Relaxed structures from a DFT study of these cases, among others:
- dicarbonyl(cyclopentadienyl)(ethyl)ruthenium adsorbed on a full inhibitor layer of acetic acid (bound by AcOH + NH2* → C2H3O2* + NH3; 4.3 per nm²) on amorphous Si3N4 with 4.3 NH2 and 4.3 NH per nm²
- the reaction RuCpEt(CO)2 → RuC9H10O2* (in which the surface's Si-N bond parts; RuCpEt(CO)2 = dicarbonyl(cyclopentadienyl)(ethyl)ruthenium) at a full inhibitor layer of acetic acid (bound by AcOH + NH2* → C2H3O2* + NH3; 4.3 per nm²) on amorphous Si3N4 with 4.3 NH2 and 4.3 NH per nm²
- the reaction [C2H3O2]* + RuCpEt(CO)2 → [C2H3O2]Ru(C5H5)Et(CO)* + CO (RuCpEt(CO)2 = dicarbonyl(cyclopentadienyl)(ethyl)ruthenium) at a full inhibitor layer of acetic acid (bound by AcOH + NH2* → C2H3O2* + NH3; 4.3 per nm²) on amorphous Si3N4 with 4.3 NH2 and 4.3 NH per nm²
- the reaction N-H* + RuCpEt(CO)2 → N-RuEt(CO)2* + CpH (RuCpEt(CO)2 = dicarbonyl(cyclopentadienyl)(ethyl)ruthenium) at a full inhibitor layer of acetic acid (bound by AcOH + NH2* → C2H3O2* + NH3; 4.3 per nm²) on amorphous Si3N4 with 4.3 NH2 and 4.3 NH per nm²
- the reaction RuCpEt(CO)2 → Ru(C5H5)Et(CO)* + CO (RuCpEt(CO)2 = dicarbonyl(cyclopentadienyl)(ethyl)ruthenium) at a full inhibitor layer of acetic acid (bound by AcOH + NH2* → C2H3O2* + NH3; 4.3 per nm²) on amorphous Si3N4 with 4.3 NH2 and 4.3 NH per nm²
- dicarbonyl(cyclopentadienyl)(ethyl)ruthenium adsorbed on a full inhibitor layer of acetic acid (bound by AcOH + NH2* → C2H3O2* + NH3; 4.3 per nm²), less one molecule per cell, on amorphous Si3N4 with 4.3 NH2 and 4.3 NH per nm²
- the reaction RuCpEt(CO)2 → RuC9H10O2* (in which the surface's Si-N bond parts; RuCpEt(CO)2 = dicarbonyl(cyclopentadienyl)(ethyl)ruthenium) at a full inhibitor layer of acetic acid (bound by AcOH + NH2* → C2H3O2* + NH3; 4.3 per nm²), less one molecule per cell, on amorphous Si3N4 with 4.3 NH2 and 4.3 NH per nm²
- the reaction RuCpEt(CO)2 → Ru(C5H5)Et(CO)* + CO (RuCpEt(CO)2 = dicarbonyl(cyclopentadienyl)(ethyl)ruthenium) at a full inhibitor layer of acetic acid (bound by AcOH + NH2* → C2H3O2* + NH3; 4.3 per nm²), less one molecule per cell, on amorphous Si3N4 with 4.3 NH2 and 4.3 NH per nm²

They can include metastable forms and reference structures, such as a clean host or a free molecule. Learned potentials proposed many of the starting structures, and made any amorphous part.

A slab (C8H32N42O8Si31), relaxed in r2SCAN+rVV10 with the first 39 atoms held:
121
Lattice="10.7284 0 0 0.5929 10.8538 0 0 0 25" pbc="T T F"
H 2.188 4.547 6
H 5.754 2.33 6.18
H 10.494 4.261 6.169
H 3.997 7.335 6.398
H 6.981 8.052 6.418
H 3.483 2.948 6.589
H 6.258 10.457 6.727
H 5.228 4.859 6.786
Si 1.007 4.577 6.898
H 1.956 8.568 7.009
H 10.335 1.802 7.179
N 3.734 6.919 7.282
Si 5.192 1.868 7.478
N 3.711 2.662 7.536
N 8.811 6.255 7.483
H 2.967 10.382 7.474
N 5.474 0.144 7.553
H 8.732 0.884 7.606
H 11.187 8.916 7.608
N 0.959 6.191 7.706
Si 7.428 7.49 7.714
N 8.138 0.096 7.828
Si 4.791 5.75 7.882
Si 2.231 7.385 7.867
N 10.335 8.554 8.019
N 1.193 3.546 8.275
Si 10.277 6.88 8.401
N 3.258 10.443 8.433
Si 10.619 2.415 8.501
N 6.178 6.616 8.522
Si 6.697 0.455 8.707
N 6.376 2.136 8.839
Si 2.889 3.427 8.774
Si 9.291 9.658 8.783
Si 8.696 4.95 8.914
N 7.897 8.588 8.904
N 9.094 3.269 8.985
N 3.942 4.813 9.137
N 2.371 7.853 9.543
Si 2.26 0.796 9.616
N 0.54 1.139 9.562
Si 3.483 9.261 9.635
Si 7.492 3.035 9.838
N 9.796 5.963 9.787
N 7.27 4.742 9.881
N 3.079 2.266 9.998
N 4.979 8.635 10.023
Si 6.638 8.919 10.035
Si 6.421 6.197 10.212
N 7.104 10.531 10.34
N 9.644 10.517 10.313
Si 3.935 5.089 10.83
N 3.416 10.56 10.811
Si 10.519 0.27 10.898
Si 1.968 7.069 11.106
N 7.049 7.583 11.079
N 5.013 6.289 11.241
N 2.308 5.341 11.285
Si 10.042 5.739 11.444
N 7.755 2.485 11.468
Si 8.425 10.319 11.51
Si 3.667 2.453 11.616
N 4.659 3.796 11.639
Si 4.702 7.94 11.636
N 0.962 9.686 11.614
N 11.111 7.053 11.741
N 10.526 4.102 11.805
N 3.034 7.996 12.146
N 4.743 1.261 12.197
N 10.482 1.365 12.267
Si 9.401 2.762 12.333
Si 1.439 4.229 12.32
Si 4.376 10.707 12.26
Si 10.643 8.567 12.426
N 8.963 8.849 12.366
Si 6.452 1.731 12.508
N 8.719 5.998 12.502
Si 7.946 7.488 12.495
N 2.226 2.701 12.573
H 4.903 4.102 12.577
N 5.265 9.279 12.605
Si 2.135 9.364 12.845
N 7.358 0.352 12.873
Si 1.271 1.388 13.191
N 2.932 10.839 13.317
H 8.775 5.51 13.391
H 5.674 9.182 13.523
O 6.222 2.773 13.819
H 7.979 10.77 13.78
N 8.948 3.031 13.942
O 1.317 4.923 13.871
O 7.006 7.574 13.888
N 0.865 8.791 13.872
H 8.19 3.648 14.178
O 3.513 5.147 14.286
C 2.353 5.276 14.633
H 0.967 8.101 14.6
O 0.712 1.794 14.697
H 9.636 2.963 14.678
C 5.966 2.256 15.042
C 6.967 6.785 14.983
O 5.8 1.071 15.223
H 3.279 2.486 15.173
O 7.761 5.899 15.196
H 4.897 6.86 15.343
H 2.959 0.898 15.823
C 1.289 2.231 15.84
H 5.177 4.065 15.82
H 0.959 6.279 15.929
C 5.816 7.139 15.867
C 2.751 1.958 15.972
C 1.933 5.794 15.975
H 5.791 8.215 16.048
C 5.914 3.308 16.099
H 6.878 3.817 16.157
H 2.692 6.458 16.382
H 1.817 4.938 16.645
O 0.613 2.805 16.653
H 5.879 6.595 16.805
H 3.109 2.291 16.942
H 5.668 2.859 17.057

A slab (C8H32N42O8Si31), relaxed in r2SCAN+rVV10 with the first 39 atoms held:
121
Lattice="10.7284 0 0 0.5929 10.8538 0 0 0 25" pbc="T T F"
H 2.188 4.547 6
H 5.754 2.33 6.18
H 10.494 4.261 6.169
H 3.997 7.335 6.398
H 6.981 8.052 6.418
H 3.483 2.948 6.589
H 6.258 10.457 6.727
H 5.228 4.859 6.786
Si 1.007 4.577 6.898
H 1.956 8.568 7.009
H 10.335 1.802 7.179
N 3.734 6.919 7.282
Si 5.192 1.868 7.478
N 3.711 2.662 7.536
N 8.811 6.255 7.483
H 2.967 10.382 7.474
N 5.474 0.144 7.553
H 8.732 0.884 7.606
H 11.187 8.916 7.608
N 0.959 6.191 7.706
Si 7.428 7.49 7.714
N 8.138 0.096 7.828
Si 4.791 5.75 7.882
Si 2.231 7.385 7.867
N 10.335 8.554 8.019
N 1.193 3.546 8.275
Si 10.277 6.88 8.401
N 3.258 10.443 8.433
Si 10.619 2.415 8.501
N 6.178 6.616 8.522
Si 6.697 0.455 8.707
N 6.376 2.136 8.839
Si 2.889 3.427 8.774
Si 9.291 9.658 8.783
Si 8.696 4.95 8.914
N 7.897 8.588 8.904
N 9.094 3.269 8.985
N 3.942 4.813 9.137
N 2.371 7.853 9.543
Si 2.263 0.797 9.617
N 0.541 1.143 9.567
Si 3.485 9.262 9.636
Si 7.494 3.032 9.833
N 9.793 5.965 9.788
N 7.271 4.74 9.884
N 3.082 2.266 9.998
N 4.981 8.638 10.031
Si 6.642 8.913 10.039
Si 6.418 6.194 10.212
N 7.105 10.527 10.342
N 9.645 10.522 10.317
Si 3.928 5.092 10.83
N 3.419 10.561 10.81
Si 10.523 0.273 10.905
Si 1.96 7.071 11.103
N 7.062 7.571 11.073
N 5.008 6.292 11.237
N 2.294 5.34 11.27
Si 10.033 5.747 11.446
N 7.766 2.47 11.453
Si 8.425 10.333 11.512
Si 3.665 2.454 11.62
N 4.653 3.799 11.638
Si 4.688 7.94 11.639
N 0.958 9.687 11.618
N 11.103 7.059 11.744
N 10.513 4.112 11.813
N 3.025 7.996 12.147
N 4.747 1.261 12.193
N 10.49 1.359 12.283
Si 9.424 2.762 12.325
Si 1.434 4.232 12.32
Si 4.379 10.706 12.26
Si 10.634 8.574 12.428
N 8.95 8.859 12.375
Si 6.454 1.742 12.498
N 8.717 5.999 12.519
Si 7.939 7.491 12.498
N 2.215 2.704 12.565
H 4.901 4.109 12.575
N 5.274 9.273 12.607
Si 2.132 9.364 12.849
N 7.389 0.384 12.889
Si 1.292 1.389 13.211
N 2.94 10.832 13.316
H 8.85 5.592 13.44
H 5.568 9.145 13.566
H 7.83 10.705 13.733
O 6.236 2.79 13.804
O 1.337 4.937 13.865
O 6.998 7.557 13.895
N 0.857 8.793 13.876
N 9.076 3.067 13.971
O 3.536 5.311 14.137
H 8.299 3.677 14.184
H 9.017 2.237 14.545
C 2.398 5.355 14.557
H 0.956 8.093 14.596
O 0.738 1.708 14.748
C 5.85 2.285 15.005
C 7.018 6.796 15.01
O 5.747 1.096 15.2
O 7.882 5.984 15.253
H 4.942 6.754 15.35
H 4.885 4.063 15.617
O 2.534 2.634 15.742
C 1.365 2.336 15.758
C 2.043 5.875 15.919
C 5.84 7.083 15.883
C 5.62 3.359 16.012
H 0.971 6.03 16.03
H 2.592 6.795 16.119
H 5.755 8.156 16.065
H 6.551 3.911 16.169
H 10.41 3.369 16.498
H 2.37 5.127 16.645
H 5.926 6.542 16.821
C 0.408 2.641 16.871
H 5.263 2.924 16.94
H 10.581 1.744 17.144
H 0.935 3.04 17.732

A slab (C17H42N42O10RuSi31), relaxed in r2SCAN+rVV10 with the first 39 atoms held:
143
Lattice="10.7284 0 0 0.5929 10.8538 0 0 0 27.5" pbc="T T F"
H 2.188 4.547 6
H 5.754 2.33 6.18
H 10.494 4.261 6.169
H 3.997 7.335 6.398
H 6.981 8.052 6.417
H 3.483 2.948 6.589
H 6.258 10.457 6.727
H 5.228 4.859 6.786
Si 1.007 4.577 6.898
H 1.956 8.568 7.009
H 10.335 1.802 7.178
N 3.734 6.919 7.282
Si 5.192 1.868 7.478
N 3.711 2.662 7.536
N 8.811 6.255 7.483
H 2.967 10.382 7.474
N 5.474 0.144 7.553
H 8.732 0.884 7.605
H 11.187 8.916 7.608
N 0.959 6.191 7.706
Si 7.428 7.49 7.714
N 8.138 0.096 7.828
Si 4.791 5.75 7.882
Si 2.231 7.385 7.867
N 10.335 8.554 8.019
N 1.193 3.546 8.275
Si 10.277 6.88 8.401
N 3.258 10.443 8.433
Si 10.619 2.415 8.501
N 6.178 6.616 8.522
Si 6.697 0.455 8.707
N 6.376 2.136 8.839
Si 2.889 3.427 8.774
Si 9.291 9.658 8.783
Si 8.696 4.95 8.914
N 7.897 8.588 8.904
N 9.094 3.269 8.985
N 3.942 4.813 9.137
N 2.371 7.853 9.543
Si 2.24 0.796 9.616
N 0.525 1.12 9.594
Si 3.474 9.264 9.629
Si 7.495 3.033 9.836
N 9.797 5.971 9.796
N 7.267 4.74 9.876
N 3.069 2.263 9.993
N 4.977 8.67 10.012
Si 6.638 8.917 10.023
Si 6.396 6.183 10.201
N 7.132 10.529 10.321
N 9.713 10.45 10.347
Si 3.91 5.104 10.826
N 3.352 10.544 10.818
Si 10.543 0.248 11.004
Si 1.964 7.097 11.116
N 6.994 7.57 11.063
N 4.982 6.304 11.213
N 2.285 5.372 11.271
N 7.786 2.482 11.456
Si 10.035 5.759 11.46
Si 8.424 10.321 11.496
Si 3.686 2.478 11.598
N 4.67 3.822 11.613
Si 4.721 7.954 11.622
N 11.109 7.086 11.763
N 10.532 4.146 11.858
N 0.87 9.705 12.038
N 4.791 1.276 12.095
N 3.04 8.028 12.127
Si 4.413 10.746 12.218
N 10.53 1.412 12.291
Si 9.44 2.788 12.343
N 8.851 8.83 12.287
Si 1.459 4.276 12.359
Si 6.48 1.738 12.495
N 8.703 6.016 12.507
Si 7.862 7.472 12.493
Si 10.492 8.497 12.504
N 2.257 2.752 12.571
H 4.9 4.128 12.557
N 5.269 9.303 12.59
N 7.41 0.374 12.874
Si 2.282 9.389 12.957
Si 1.341 1.44 13.209
N 2.436 0.076 13.291
H 8.729 5.522 13.394
H 5.675 9.226 13.512
H 7.897 10.707 13.737
O 6.222 2.731 13.827
O 1.44 4.95 13.914
O 6.928 7.558 13.871
N 9.053 3.074 13.979
O 3.669 5.22 14.039
H 8.229 3.618 14.203
O 10.528 8.25 14.162
H 9.092 2.256 14.572
C 2.577 5.237 14.571
N 1.873 8.919 14.616
O 0.731 1.707 14.732
C 6.725 6.692 14.893
O 5.463 0.976 15.013
C 5.709 2.157 14.958
O 7.276 5.623 14.975
C 0.649 8.622 15.116
H 2.488 9.325 15.309
H 4.771 7.318 15.369
H 4.959 3.986 15.696
C 1.347 2.233 15.808
H 9.511 6.754 15.833
O 2.533 2.446 15.855
C 5.741 7.247 15.87
O 8.276 9.808 15.883
C 2.354 5.602 15.998
H 1.893 6.593 16.045
C 5.544 3.142 16.061
H 6.049 8.251 16.168
H 6.523 3.537 16.34
C 9.284 9.458 16.354
H 1.662 4.907 16.465
H 3.3 5.607 16.531
H 10.478 3.389 16.551
H 5.663 6.594 16.735
C 9.878 6.904 16.849
C 0.355 2.54 16.886
H 5.052 2.668 16.904
H 10.406 1.696 17.016
H 10.647 6.146 17.016
Ru 10.85 8.809 16.994
H 2.42 10.797 17.412
H 3.055 8.179 17.571
H 8.26 5.739 17.714
H 0.86 2.785 17.817
H 7.986 7.481 17.766
C 8.754 6.709 17.855
C 1.857 10.036 17.934
C 2.2 8.655 18.029
C 0.677 10.231 18.702
H 10.299 0.315 18.852
H 9.12 6.745 18.884
C 1.244 8.017 18.858
H 1.227 6.966 19.104
C 11.031 8.988 19.29
H 10.194 8.821 19.948

A slab (C17H42N42O10RuSi31), relaxed in r2SCAN+rVV10 with the first 39 atoms held:
143
Lattice="10.7284 0 0 0.5929 10.8538 0 0 0 27.5" pbc="T T F"
H 2.188 4.547 6
H 5.754 2.33 6.18
H 10.494 4.261 6.169
H 3.997 7.335 6.398
H 6.981 8.052 6.417
H 3.483 2.948 6.589
H 6.258 10.457 6.727
H 5.228 4.859 6.786
Si 1.007 4.577 6.898
H 1.956 8.568 7.009
H 10.335 1.802 7.178
N 3.734 6.919 7.282
Si 5.192 1.868 7.478
N 3.711 2.662 7.536
N 8.811 6.255 7.483
H 2.967 10.382 7.474
N 5.474 0.144 7.553
H 8.732 0.884 7.605
H 11.187 8.916 7.608
N 0.959 6.191 7.706
Si 7.428 7.49 7.714
N 8.138 0.096 7.828
Si 4.791 5.75 7.882
Si 2.231 7.385 7.867
N 10.335 8.554 8.019
N 1.193 3.546 8.275
Si 10.277 6.88 8.401
N 3.258 10.443 8.433
Si 10.619 2.415 8.501
N 6.178 6.616 8.522
Si 6.697 0.455 8.707
N 6.376 2.136 8.839
Si 2.889 3.427 8.774
Si 9.291 9.658 8.783
Si 8.696 4.95 8.914
N 7.897 8.588 8.904
N 9.094 3.269 8.985
N 3.942 4.813 9.137
N 2.371 7.853 9.543
Si 2.237 0.796 9.614
N 0.524 1.121 9.591
Si 3.468 9.265 9.632
Si 7.491 3.034 9.84
N 9.804 5.967 9.793
N 7.27 4.743 9.883
N 3.072 2.26 9.988
N 4.973 8.674 10.005
Si 6.631 8.925 10.017
Si 6.397 6.189 10.204
N 9.716 10.447 10.342
N 7.135 10.532 10.321
Si 3.916 5.101 10.825
N 3.34 10.545 10.821
Si 10.541 0.25 11.002
Si 1.97 7.099 11.116
N 6.964 7.591 11.079
N 4.983 6.302 11.214
N 2.295 5.375 11.272
N 7.773 2.468 11.462
Si 10.036 5.762 11.461
Si 8.431 10.306 11.49
Si 3.687 2.476 11.589
N 4.677 3.816 11.61
Si 4.736 7.957 11.62
N 10.551 4.144 11.846
N 0.387 7.083 11.764
N 0.866 9.708 12.042
N 4.781 1.268 12.088
N 3.046 8.033 12.121
Si 4.393 10.748 12.226
N 10.513 1.424 12.278
Si 9.422 2.812 12.32
Si 1.469 4.274 12.342
N 8.86 8.813 12.271
Si 6.466 1.702 12.485
N 8.705 6.022 12.496
Si 7.862 7.466 12.497
Si 10.497 8.492 12.504
N 2.259 2.75 12.557
H 4.906 4.121 12.555
N 5.247 9.312 12.599
N 7.408 0.349 12.868
Si 2.28 9.388 12.958
Si 1.321 1.453 13.196
H 8.549 5.322 13.224
N 2.412 0.087 13.297
H 5.729 9.257 13.485
H 7.937 10.701 13.745
O 6.227 2.652 13.854
N 8.95 3.334 13.858
O 1.43 4.922 13.916
O 6.929 7.593 13.869
O 3.66 5.193 14.037
O 10.527 8.252 14.162
H 8.059 3.165 14.289
H 9.651 3.669 14.5
C 2.572 5.202 14.575
N 1.879 8.898 14.614
O 0.702 1.792 14.706
C 6.649 6.736 14.886
O 5.396 0.889 14.985
C 5.679 2.061 14.965
O 7.122 5.635 14.968
C 0.657 8.595 15.116
H 4.715 7.443 15.331
H 2.504 9.284 15.31
H 4.939 3.878 15.737
C 1.358 2.148 15.826
H 9.495 6.734 15.779
C 5.679 7.355 15.841
O 2.554 2.287 15.885
O 8.317 9.848 15.926
C 2.357 5.543 16.009
C 5.527 3.028 16.085
H 1.814 6.489 16.078
H 6.014 8.357 16.117
H 6.508 3.425 16.357
C 9.311 9.444 16.378
H 1.745 4.784 16.492
H 3.315 5.623 16.515
H 5.572 6.726 16.721
H 10.58 3.306 16.772
C 9.858 6.853 16.802
H 5.046 2.542 16.927
H 10.388 1.571 16.98
C 0.397 2.374 16.955
H 10.609 6.074 16.961
Ru 10.863 8.739 17.001
H 2.445 10.699 17.451
H 8.218 5.695 17.64
H 3.066 8.077 17.553
H 7.961 7.439 17.701
C 8.721 6.659 17.794
H 0.931 2.452 17.898
C 2.215 8.546 18.024
C 1.88 9.931 17.96
C 0.704 10.118 18.737
H 9.075 6.683 18.828
C 1.258 7.896 18.842
H 10.334 0.201 18.907
H 1.236 6.841 19.069
C 11.053 8.864 19.299
H 10.218 8.688 19.958

A slab (C8H32N42O8Si31), relaxed in r2SCAN+rVV10 with the first 39 atoms held:
121
Lattice="10.7284 0 0 0.5929 10.8538 0 0 0 25" pbc="T T F"
H 2.188 4.547 6
H 5.754 2.33 6.18
H 10.494 4.261 6.169
H 3.997 7.335 6.398
H 6.981 8.052 6.418
H 3.483 2.948 6.589
H 6.258 10.457 6.727
H 5.228 4.859 6.786
Si 1.007 4.577 6.898
H 1.956 8.568 7.009
H 10.335 1.802 7.179
N 3.734 6.919 7.282
Si 5.192 1.868 7.478
N 3.711 2.662 7.536
N 8.811 6.255 7.483
H 2.967 10.382 7.474
N 5.474 0.144 7.553
H 8.732 0.884 7.606
H 11.187 8.916 7.608
N 0.959 6.191 7.706
Si 7.428 7.49 7.714
N 8.138 0.096 7.828
Si 4.791 5.75 7.882
Si 2.231 7.385 7.867
N 10.335 8.554 8.019
N 1.193 3.546 8.275
Si 10.277 6.88 8.401
N 3.258 10.443 8.433
Si 10.619 2.415 8.501
N 6.178 6.616 8.522
Si 6.697 0.455 8.707
N 6.376 2.136 8.839
Si 2.889 3.427 8.774
Si 9.291 9.658 8.783
Si 8.696 4.95 8.914
N 7.897 8.588 8.904
N 9.094 3.269 8.985
N 3.942 4.813 9.137
N 2.371 7.853 9.543
Si 2.258 0.795 9.614
N 0.539 1.141 9.564
Si 3.482 9.26 9.633
Si 7.491 3.033 9.839
N 9.799 5.961 9.786
N 7.272 4.741 9.888
N 3.079 2.265 9.994
N 4.978 8.638 10.022
Si 6.638 8.917 10.036
Si 6.423 6.199 10.214
N 7.107 10.529 10.342
N 9.645 10.521 10.314
Si 3.935 5.091 10.829
N 3.409 10.558 10.808
Si 10.519 0.275 10.903
Si 1.965 7.07 11.103
N 7.044 7.587 11.084
N 5.012 6.29 11.24
N 2.307 5.343 11.277
Si 10.034 5.748 11.45
N 7.751 2.465 11.469
Si 8.429 10.317 11.509
Si 3.663 2.455 11.61
N 4.659 3.796 11.639
Si 4.701 7.942 11.634
N 0.954 9.691 11.623
N 11.108 7.06 11.736
N 10.53 4.104 11.794
N 3.032 7.996 12.146
N 4.739 1.257 12.172
N 10.475 1.373 12.273
Si 9.408 2.788 12.313
Si 1.441 4.232 12.313
Si 4.367 10.707 12.255
Si 10.637 8.567 12.429
N 8.956 8.845 12.366
Si 6.437 1.709 12.488
N 8.728 6.009 12.516
Si 7.937 7.482 12.509
N 2.224 2.702 12.567
H 4.893 4.107 12.579
N 5.262 9.285 12.602
Si 2.132 9.363 12.846
N 7.38 0.361 12.886
Si 1.267 1.395 13.196
H 8.619 5.33 13.272
N 2.928 10.842 13.31
H 5.64 9.177 13.532
H 7.86 10.686 13.738
O 6.231 2.7 13.848
O 1.296 4.952 13.848
N 8.993 3.318 13.872
O 6.986 7.6 13.886
N 0.862 8.787 13.878
O 3.494 5.17 14.22
H 8.166 3.017 14.355
H 9.754 3.506 14.51
C 2.343 5.331 14.58
H 0.961 8.073 14.584
O 0.786 1.812 14.719
C 5.688 2.187 14.981
C 6.84 6.805 14.974
O 5.43 1.009 15.1
O 7.566 5.88 15.228
H 4.761 7.074 15.194
H 4.725 3.942 15.648
C 5.662 7.235 15.792
H 3.055 0.552 15.896
C 1.464 1.946 15.89
C 1.97 5.977 15.88
C 5.47 3.233 16.019
H 0.894 6.092 15.983
H 2.477 6.94 15.961
H 5.733 8.299 16.027
H 6.387 3.807 16.17
H 2.075 10.682 16.198
C 2.102 0.698 16.412
O 1.484 3.011 16.451
H 2.33 5.34 16.688
H 5.601 6.646 16.703
H 5.132 2.777 16.945
H 2.286 0.808 17.478

A slab (C17H42N42O10RuSi31), relaxed in r2SCAN+rVV10 with the first 39 atoms held:
143
Lattice="10.7284 0 0 0.5929 10.8538 0 0 0 27.5" pbc="T T F"
H 2.188 4.547 6
H 5.754 2.33 6.18
H 10.494 4.261 6.169
H 3.997 7.335 6.398
H 6.981 8.052 6.417
H 3.483 2.948 6.589
H 6.258 10.457 6.727
H 5.228 4.859 6.786
Si 1.007 4.577 6.898
H 1.956 8.568 7.009
H 10.335 1.802 7.178
N 3.734 6.919 7.282
Si 5.192 1.868 7.478
N 3.711 2.662 7.536
N 8.811 6.255 7.483
H 2.967 10.382 7.474
N 5.474 0.144 7.553
H 8.732 0.884 7.605
H 11.187 8.916 7.608
N 0.959 6.191 7.706
Si 7.428 7.49 7.714
N 8.138 0.096 7.828
Si 4.791 5.75 7.882
Si 2.231 7.385 7.867
N 10.335 8.554 8.019
N 1.193 3.546 8.275
Si 10.277 6.88 8.401
N 3.258 10.443 8.433
Si 10.619 2.415 8.501
N 6.178 6.616 8.522
Si 6.697 0.455 8.707
N 6.376 2.136 8.839
Si 2.889 3.427 8.774
Si 9.291 9.658 8.783
Si 8.696 4.95 8.914
N 7.897 8.588 8.904
N 9.094 3.269 8.985
N 3.942 4.813 9.137
N 2.371 7.853 9.543
Si 2.257 0.795 9.616
N 0.538 1.151 9.575
Si 3.479 9.258 9.63
N 9.806 5.951 9.794
Si 7.496 3.031 9.854
N 7.275 4.742 9.891
N 3.065 2.27 10.003
N 4.974 8.633 10.01
Si 6.63 8.918 10.025
Si 6.417 6.194 10.21
N 7.101 10.527 10.329
N 9.642 10.548 10.31
Si 3.926 5.089 10.827
N 3.411 10.553 10.803
Si 10.515 0.293 10.91
Si 1.963 7.066 11.093
N 7.03 7.588 11.082
N 5.006 6.288 11.228
N 2.289 5.335 11.252
N 7.753 2.482 11.494
Si 10.043 5.74 11.466
Si 8.422 10.326 11.493
Si 3.666 2.458 11.613
N 4.657 3.797 11.628
Si 4.703 7.936 11.625
N 0.957 9.698 11.599
N 11.111 7.062 11.741
N 10.521 4.116 11.9
N 4.744 1.252 12.147
N 3.031 7.999 12.127
Si 4.383 10.705 12.238
N 10.494 1.366 12.313
N 8.966 8.851 12.328
Si 1.454 4.255 12.352
Si 10.642 8.579 12.409
Si 6.446 1.714 12.497
Si 9.4 2.756 12.451
N 8.736 6.034 12.533
Si 7.941 7.507 12.489
N 2.234 2.715 12.607
H 4.931 4.116 12.555
N 5.256 9.275 12.598
Si 2.141 9.368 12.813
N 7.348 0.337 12.871
Si 1.291 1.381 13.198
H 8.549 5.366 13.269
N 2.946 10.838 13.293
H 5.752 9.219 13.474
H 7.841 10.665 13.726
O 6.14 2.694 13.833
O 1.478 5.044 13.871
O 3.683 5.486 13.907
O 7.073 7.698 13.919
N 0.866 8.812 13.859
N 8.991 3.008 14.072
H 8.084 3.451 14.181
C 2.582 5.58 14.405
H 0.97 8.097 14.564
O 6.792 5.596 14.664
O 0.867 1.668 14.802
C 6.615 6.783 14.793
C 5.435 2.174 14.866
O 5.337 0.977 15.041
H 3.785 3.373 15.239
H 9.934 6.267 15.448
H 5.088 8.05 15.548
H 0.363 3.936 15.65
H 5.305 4.159 15.644
C 8.733 0.437 15.687
C 4.767 3.216 15.687
C 2.368 6.287 15.711
H 2.951 7.207 15.711
O 8.839 10.24 15.653
H 8.64 5.177 15.804
H 1.717 10.207 15.849
C 1.675 1.431 15.92
Ru 9.502 2.055 15.877
H 1.324 6.488 15.933
C 5.903 7.435 15.935
H 3.455 10.566 15.916
H 7.209 3.266 16.107
C 9.588 5.55 16.206
C 1.878 0.001 16.293
C 10.567 4.45 16.442
H 6.59 8.114 16.444
O 2.116 2.364 16.526
H 2.758 5.644 16.504
H 5.519 6.687 16.621
H 4.611 2.856 16.699
C 7.831 2.819 16.881
H 6.539 1.105 17.251
H 2.478 10.784 17.379
C 10.075 1.464 17.541
H 8.258 3.639 17.468
C 9.4 6.147 17.558
C 7.031 1.911 17.795
C 10.891 4.433 17.762
H 8.739 6.976 17.77
H 0.876 3.764 18.222
H 6.251 2.481 18.313
C 10.152 5.468 18.455
O 10.4 1.088 18.582
H 7.659 1.465 18.569
H 10.204 5.658 19.518
